Relaxed structures: P4/mmm FeNi(101) on Fm-3m Mg2Sn(111)

2 cells of FeNi(101) on 1 of Mg2Sn(111), with [010] along [10-1]; the film is strained by −4.6% and −4.7% in the plane and +5.1% along its normal. The learned potential PET-MAD placed the film on the substrate, for up to three pairs of terminations. DFT then relaxed up to 6 Å on each side of the interface, with the rest of the substrate held and the rest of the film rigid, and the same atoms of each slab alone.

The interface (12 Fe, 12 Mg, 12 Ni and 6 Sn atoms), relaxed in r2SCAN+rVV10:
42
Lattice="4.7641 0 0 -2.382 4.1258 0 0 0 48" pbc="T T F"
Mg -2.38 4.125 7.225
Sn 2.382 1.374 7.875
Mg 0.003 2.749 8.963
Mg 2.385 1.374 10.848
Sn 0 2.751 11.853
Mg 0 0 12.826
Mg 0 2.751 14.771
Sn 0 0 15.743
Mg 2.382 1.375 16.715
Mg 0 0 18.66
Sn 2.382 1.375 19.633
Mg 0 2.751 20.605
Mg 2.382 1.375 22.55
Sn 0 2.751 23.523
Mg 2.384 4.12 24.495
Mg -0.004 2.813 26.447
Sn 0 0.073 27.456
Mg 2.381 1.473 28.214
Fe -1.213 3.68 30.08
Fe 1.203 3.682 30.084
Ni -0.004 1.621 30.494
Ni 2.379 1.606 30.622
Ni -0.002 3.576 32.271
Ni 2.38 3.564 32.303
Fe 1.178 1.494 32.616
Fe 3.586 1.495 32.615
Ni 0.007 0.825 34.612
Ni 2.389 0.826 34.607
Fe -1.182 2.914 34.574
Fe 1.198 2.914 34.575
Fe 1.206 0.071 36.681
Fe 3.588 0.071 36.681
Ni 0.015 2.134 36.681
Ni 2.397 2.134 36.681
Fe 1.206 1.445 38.825
Fe 3.588 1.445 38.825
Ni 0.015 3.508 38.825
Ni 2.397 3.508 38.825
Ni 0.015 0.755 40.97
Ni 2.397 0.755 40.97
Fe -1.176 2.818 40.97
Fe 1.206 2.818 40.97

The slab of Fm-3m Mg2Sn(111) alone (12 Mg and 6 Sn atoms), relaxed in r2SCAN+rVV10:
18
Lattice="4.7641 0 0 -2.382 4.1258 0 0 0 34.56" pbc="T T F"
Mg -2.38 4.125 6.82
Sn 2.382 1.374 7.47
Mg 0.003 2.749 8.559
Mg 2.385 1.374 10.443
Sn 0 2.751 11.449
Mg 0 0 12.421
Mg 0 2.751 14.366
Sn 0 0 15.338
Mg 2.382 1.375 16.311
Mg 0 0 18.256
Sn 2.382 1.375 19.228
Mg 0 2.751 20.201
Mg 2.382 1.375 22.146
Sn 0 2.751 23.118
Mg 0.001 0 24.127
Mg 0.003 2.751 26.004
Sn 2.382 4.124 27.093
Mg 2.383 1.374 27.74

The strained slab of P4/mmm FeNi(101) alone (12 Fe and 12 Ni atoms), relaxed in r2SCAN+rVV10:
24
Lattice="4.7641 0 0 -2.382 4.1258 0 0 0 24" pbc="T T F"
Fe 1.182 0 6.724
Fe 3.564 0 6.724
Ni -0.009 2.068 6.865
Ni 2.373 2.068 6.865
Ni -0.009 3.578 8.841
Ni 2.373 3.578 8.841
Fe 1.184 1.506 8.928
Fe 3.566 1.506 8.928
Ni 0.003 0.802 10.988
Ni 2.386 0.802 10.988
Fe -1.187 2.873 10.984
Fe 1.195 2.873 10.984
Fe 1.203 0.063 13.072
Fe 3.586 0.063 13.072
Ni 0.012 2.126 13.072
Ni 2.394 2.126 13.072
Fe 1.203 1.436 15.217
Fe 3.586 1.436 15.217
Ni 0.012 3.499 15.217
Ni 2.394 3.499 15.217
Ni 0.012 0.747 17.362
Ni 2.394 0.747 17.362
Fe -1.179 2.81 17.362
Fe 1.203 2.81 17.362
